Relaxed structures from a DFT study of gaseous SiEtCl3; name: trichloro(ethyl)silane

They can include metastable forms and fragments. An ion may have rearranged or come apart. Learned potentials proposed many of the starting structures.

The cation of SiEtCl3 (2 C, 3 Cl, 5 H and 1 Si atoms, charge +1, doublet), relaxed in ωB97X-D3(BJ):
11
pbc="F F F"
Si 1.535 -0.09 0.43
C -1.183 0.345 -0.777
C -0.623 -0.326 0.411
H -1.043 1.426 -0.777
H -2.275 0.171 -0.697
H -0.869 -0.1 -1.721
H -0.588 -1.418 0.424
H -0.768 0.142 1.389
Cl 1.741 1.877 0.489
Cl 2.067 -0.97 -1.262
Cl 2.006 -1.058 2.09

The anion of SiEtCl3 (2 C, 3 Cl, 5 H and 1 Si atoms, charge -1, doublet), relaxed in ωB97X-D3(BJ):
11
pbc="F F F"
Si 1.478 0.055 0.107
C -1.245 0.295 -0.698
C -0.36 -0.263 0.418
H -1.109 1.377 -0.792
H -2.308 0.106 -0.509
H -0.988 -0.162 -1.658
H -0.492 -1.345 0.511
H -0.612 0.197 1.378
Cl 1.454 2.228 0.811
Cl 1.758 -1.673 -1.366
Cl 2.424 -0.814 1.797
